Relaxed structures: P4/nmm CuMnAs(100) on P21/c Ba2Bi2O5(100)

2 cells of CuMnAs(100) on 1 of Ba2Bi2O5(100), with [001] along [001]; the film is strained by −0.1% and −3.2% in the plane and +1.8% along its normal. The learned potential PET-MAD placed the film on the substrate, for up to three pairs of terminations. DFT then relaxed up to 6 Å on each side of the interface, with the rest of the substrate held and the rest of the film rigid, and the same atoms of each slab alone.

The interface (14 As, 12 Ba, 12 Bi, 14 Cu, 14 Mn and 30 O atoms), relaxed in r2SCAN+rVV10:
96
Lattice="6.07 0 0 0 7.5427 0 0 0 48" pbc="T T F"
O 1.804 7.068 6.776
Bi 3.827 6.725 7.18
Bi 0.98 4.936 7.33
O 2.829 5.273 8.444
O 3.885 0.668 8.597
O 0.858 3.203 8.61
O 5.747 5.824 8.693
Ba 1.096 0.698 8.967
Ba 4.251 3.17 9.103
Ba 4.249 6.971 10.918
Ba 1.201 4.37 10.953
O 5.733 1.786 11.333
O 1.421 6.91 11.323
O 2.713 2.034 11.371
O 4.399 4.449 11.378
Bi 1.514 0.923 12.686
Bi 4.549 2.849 12.686
O 3.368 0 13.602
O 0.333 3.771 13.602
Bi 2.187 4.694 14.519
Bi 5.221 6.62 14.519
O 5.338 0.665 15.842
O 2.303 3.107 15.842
O 4.019 5.541 15.86
O 0.984 5.773 15.86
Ba 2.496 0.582 16.247
Ba 5.531 3.19 16.247
Ba 2.555 4.353 18.172
Ba 5.59 6.961 18.172
O 1.033 1.77 18.558
O 4.068 2.001 18.558
O 5.784 4.436 18.577
O 2.748 6.878 18.577
Bi 2.865 0.923 19.9
Bi 5.9 2.849 19.9
O 4.719 0 20.816
O 1.684 3.771 20.816
Bi 3.538 4.694 21.733
Bi 0.503 6.62 21.733
O 0.63 0.651 23.071
O 3.661 3.121 23.066
O 5.367 5.558 23.069
O 2.332 5.781 23.054
Ba 3.835 0.58 23.439
Ba 0.814 3.199 23.441
Ba 3.925 4.389 25.444
Ba 0.812 6.977 25.392
O 1.037 4.469 25.711
O 2.342 1.715 25.766
O 5.355 1.957 25.831
O 4.11 6.902 25.815
Bi 3.935 1.025 27.055
Bi 1.081 2.966 27.145
O 3.19 3.553 27.863
As 0.437 0.679 29.467
Mn 3.026 4.463 29.535
As 0.428 4.584 29.643
Cu 4.965 6.404 29.802
Cu 5.105 2.602 29.868
Mn 2.888 0.66 29.965
Mn 0.994 2.628 31.502
Mn 0.969 6.363 31.492
Cu 5.068 0.699 31.605
As 3.417 2.608 31.571
Cu 5.043 4.476 31.642
As 3.401 6.301 31.588
As 0.557 0.709 33.484
Mn 2.997 0.712 33.465
Cu 5.036 2.588 33.485
As 0.556 4.484 33.507
Mn 2.991 4.465 33.508
Cu 5.028 6.374 33.485
Cu 5.025 0.709 35.394
Mn 1.017 2.595 35.394
As 3.422 2.595 35.394
Cu 5.025 4.481 35.394
Mn 1.017 6.366 35.394
As 3.422 6.366 35.394
As 0.557 0.709 37.317
Mn 2.963 0.709 37.317
Cu 5.025 2.595 37.317
As 0.557 4.481 37.317
Mn 2.963 4.481 37.317
Cu 5.025 6.366 37.317
Cu 5.025 0.709 39.24
Mn 1.017 2.595 39.24
As 3.422 2.595 39.24
Cu 5.025 4.481 39.24
Mn 1.017 6.366 39.24
As 3.422 6.366 39.24
As 0.557 0.709 41.162
Mn 2.963 0.709 41.162
Cu 5.025 2.595 41.162
As 0.557 4.481 41.162
Mn 2.963 4.481 41.162
Cu 5.025 6.366 41.162

The slab of P21/c Ba2Bi2O5(100) alone (12 Ba, 12 Bi and 30 O atoms), relaxed in r2SCAN+rVV10:
54
Lattice="6.07 0 0 0 7.5427 0 0 0 34.56" pbc="T T F"
O 1.804 7.068 6.847
Bi 3.827 6.725 7.251
Bi 0.98 4.936 7.401
O 2.829 5.273 8.515
O 3.885 0.668 8.669
O 0.858 3.203 8.682
O 5.747 5.824 8.765
Ba 1.096 0.698 9.039
Ba 4.251 3.17 9.174
Ba 1.201 4.37 11.025
Ba 4.249 6.971 10.99
O 5.733 1.786 11.405
O 2.713 2.034 11.443
O 4.399 4.449 11.449
O 1.421 6.91 11.395
Bi 1.514 0.923 12.757
Bi 4.549 2.849 12.757
O 3.368 0 13.674
O 0.333 3.771 13.674
Bi 2.187 4.694 14.591
Bi 5.221 6.62 14.591
O 5.338 0.665 15.913
O 2.303 3.107 15.913
O 4.019 5.541 15.932
O 0.984 5.773 15.932
Ba 2.496 0.582 16.318
Ba 5.531 3.19 16.318
Ba 2.555 4.353 18.244
Ba 5.59 6.961 18.244
O 1.033 1.77 18.63
O 4.068 2.001 18.63
O 5.784 4.436 18.649
O 2.748 6.878 18.649
Bi 2.865 0.923 19.971
Bi 5.9 2.849 19.971
O 4.719 0 20.888
O 1.684 3.771 20.888
Bi 3.538 4.694 21.805
Bi 0.503 6.62 21.805
O 0.648 0.677 23.106
O 2.336 5.8 23.12
O 3.627 3.142 23.164
O 5.388 5.558 23.156
Ba 3.847 0.597 23.527
Ba 0.804 3.2 23.563
Ba 0.801 6.948 25.38
Ba 3.964 4.471 25.508
O 5.39 2.053 25.794
O 1.176 4.452 25.884
O 4.209 6.972 25.855
O 2.227 1.505 26.035
Bi 4.073 1.164 27.142
Bi 1.241 2.966 27.299
O 3.273 3.291 27.709

The strained slab of P4/nmm CuMnAs(100) alone (14 As, 14 Cu and 14 Mn atoms), relaxed in r2SCAN+rVV10:
42
Lattice="6.07 0 0 0 7.5427 0 0 0 25.6" pbc="T T F"
As 0.46 0.729 6.91
As 0.46 4.5 6.91
Mn 2.973 0.729 7.247
Cu 5.087 2.614 7.202
Mn 2.973 4.5 7.247
Cu 5.087 6.386 7.202
Mn 1.034 2.615 8.855
Mn 1.034 6.386 8.855
Cu 5.142 0.729 9.024
As 3.48 2.615 8.983
Cu 5.142 4.5 9.024
As 3.48 6.386 8.983
As 0.612 0.729 10.901
Mn 3.047 0.729 10.885
Cu 5.086 2.615 10.897
As 0.612 4.5 10.901
Mn 3.047 4.5 10.885
Cu 5.086 6.386 10.897
Cu 5.072 0.729 12.8
Mn 1.064 2.615 12.8
As 3.469 2.615 12.8
Cu 5.072 4.5 12.8
Mn 1.064 6.386 12.8
As 3.469 6.386 12.8
As 0.605 0.729 14.723
Mn 3.01 0.729 14.723
Cu 5.072 2.615 14.723
As 0.605 4.5 14.723
Mn 3.01 4.5 14.723
Cu 5.072 6.386 14.723
Cu 5.072 0.729 16.646
Mn 1.064 2.615 16.646
As 3.469 2.615 16.646
Cu 5.072 4.5 16.646
Mn 1.064 6.386 16.646
As 3.469 6.386 16.646
As 0.605 0.729 18.569
Mn 3.01 0.729 18.569
Cu 5.072 2.615 18.569
As 0.605 4.5 18.569
Mn 3.01 4.5 18.569
Cu 5.072 6.386 18.569
